Relaxed point defects in Li10Be3O8 (P2/c)

Each is one defect in a periodic cell, named by the atoms that it adds and removes. Nearby atoms may have rearranged, and its site needn't be the most stable one. Unless it was free, the lattice is the bulk crystal's, which may come from another functional.

One Be vacancy (Be23Li80O64, net moment 2 μB), relaxed in r2SCAN:
167
Lattice="6.3005 -9.0431 -0.0002 0 18.0861 0 0.086 0 12.3712" pbc="T T T"
O 4.795 6.825 0.184
O 4.777 -6.828 0.261
Li 2.92 -3.414 0.295
O 4.79 -2.292 0.275
Li 2.976 1.137 0.294
O 4.762 2.246 0.295
Li 0.109 5.682 0.346
Li 2.936 10.153 0.273
Li 0.116 1.178 0.419
Li 3.154 5.689 0.372
Li 0.107 10.226 0.379
Li 0.003 14.744 0.417
Li 1.613 -1.183 1.392
O 3.404 -0.354 1.444
Li 1.615 3.458 1.359
Li 1.642 7.819 1.373
O 3.374 8.671 1.426
Li 1.652 12.343 1.365
O 3.39 13.197 1.425
Be 4.743 -5.766 1.493
Be 4.772 -1.231 1.511
Be 4.718 7.742 1.49
Be 4.769 3.34 1.555
O 3.383 4.174 1.558
O 6.221 4.204 1.635
O 6.132 -4.762 1.665
O 6.167 -0.243 1.678
O 6.126 8.82 1.718
Li 4.512 10.05 1.816
Li 4.507 -3.498 1.86
Li 4.534 1.042 1.858
Li 6.253 5.646 2.93
O 4.918 -6.551 2.973
O 4.971 -2.015 2.985
O 4.991 2.482 3.008
Li 3.774 5.426 2.958
Li 0.035 5.68 3.047
O 4.905 7.02 3.005
Be 6.248 -5.615 3.117
Li 3.164 -1.186 3.078
Be 0.043 7.906 3.092
Be 6.289 7.912 3.095
Li 3.163 7.967 3.098
Li 0.042 10.169 3.092
Be 0.074 12.413 3.051
Li 3.165 12.381 3.077
Li 6.185 -7.923 3.2
O 1.304 2.49 3.172
Li 3.121 3.194 3.206
O 1.418 6.98 3.199
O 1.418 11.505 3.19
O 1.351 16.069 3.176
Li 1.825 1.054 4.338
Li 1.833 10.042 4.338
Li 1.797 14.569 4.266
O 6.318 -4.703 4.452
Li 1.703 5.306 4.458
O 0.21 8.778 4.504
O 0.238 13.327 4.451
O 0.181 17.844 4.532
O 3.332 4.449 4.593
Be 1.572 -1.246 4.659
O 2.94 -0.368 4.725
Be 1.6 7.739 4.675
Be 1.596 12.313 4.661
O 2.943 13.192 4.74
Li 4.669 -5.728 4.786
Li 4.712 -1.203 4.773
Li 4.865 3.34 4.76
Li 4.705 7.851 4.827
O 2.942 8.655 4.78
Li 6.216 5.684 5.745
Li 6.164 -3.334 5.816
Li 6.259 1.15 5.805
Li 6.273 -7.93 5.88
Li 3.371 -3.411 5.878
Li 3.45 1.101 5.863
O 1.713 2.14 5.946
Li 3.398 5.775 5.911
O 1.538 6.708 5.923
Li 3.42 10.159 5.891
O 1.57 11.258 5.908
O 1.563 15.776 5.891
Li 0.238 3.405 6.315
Li 3.064 3.5 6.25
O 4.885 -6.758 6.435
O 4.852 2.292 6.437
O 4.794 -2.198 6.471
Li 3 -1.128 6.451
O 4.845 6.85 6.48
Li 0.133 7.88 6.543
Li 2.952 7.963 6.52
Li 2.982 12.455 6.482
Li 0.174 12.386 6.6
Li 0.165 16.897 6.573
O 3.447 -4.168 7.617
O 3.436 0.38 7.619
O 3.432 4.898 7.587
Li 1.663 5.697 7.572
O 3.457 9.434 7.629
Li 1.683 10.249 7.576
Li 1.667 14.753 7.56
Be 4.799 -3.282 7.7
Li 1.697 1.133 7.686
Be 4.82 1.244 7.686
Be 4.811 5.757 7.688
Be 4.828 10.293 7.697
O 6.199 -4.277 7.83
O 6.222 -8.8 7.865
O 6.185 0.229 7.855
O 6.185 4.748 7.863
Li 4.64 -5.537 7.973
Li 4.504 3.484 8.021
Li 4.545 -1.031 8.066
Li 4.556 8.021 8.059
O 5.029 -7.011 9.166
O 5.01 -2.514 9.178
O 4.999 2.014 9.162
Li 0.114 3.38 9.222
O 5.004 6.535 9.167
Li 3.207 -3.37 9.276
Be 0.074 1.134 9.295
Li 3.245 1.212 9.3
Li 6.327 3.375 9.295
Be 0.081 5.64 9.28
Li 3.22 5.68 9.271
Li 0.074 7.885 9.274
Li 6.363 7.889 9.294
Be 0.064 10.163 9.271
Li 3.227 10.27 9.271
Be 0.067 14.681 9.27
O 1.45 2.018 9.393
O 1.443 6.53 9.377
O 1.416 11.066 9.359
O 1.426 15.583 9.369
Li 1.892 -1.032 10.5
Li 1.897 3.501 10.526
Li 1.891 8.015 10.485
Li 1.854 12.546 10.492
O 0.253 0.245 10.688
O 0.261 4.748 10.683
O 0.24 9.277 10.676
O 0.236 13.8 10.68
Be 1.625 10.282 10.841
O 2.98 -4.153 10.933
O 3.003 0.371 10.935
Be 1.637 1.235 10.874
Be 1.666 5.758 10.886
O 2.994 9.422 10.903
Be 1.609 14.801 10.869
Li 4.749 -3.323 10.982
Li 4.769 1.221 10.996
O 3.024 4.888 10.959
Li 4.772 5.755 10.958
Li 4.761 10.232 10.982
Li 6.266 -5.699 11.965
Li 6.298 -1.155 11.999
Li 6.292 7.903 11.991
Li 3.44 7.952 12.049
Li 3.435 -1.114 12.092
O 1.609 2.308 12.117
Li 3.443 3.44 12.141
Li 6.294 3.394 12.058
O 1.621 6.826 12.095
O 1.604 11.338 12.074
Li 3.428 12.449 12.059
O 1.594 15.872 12.097
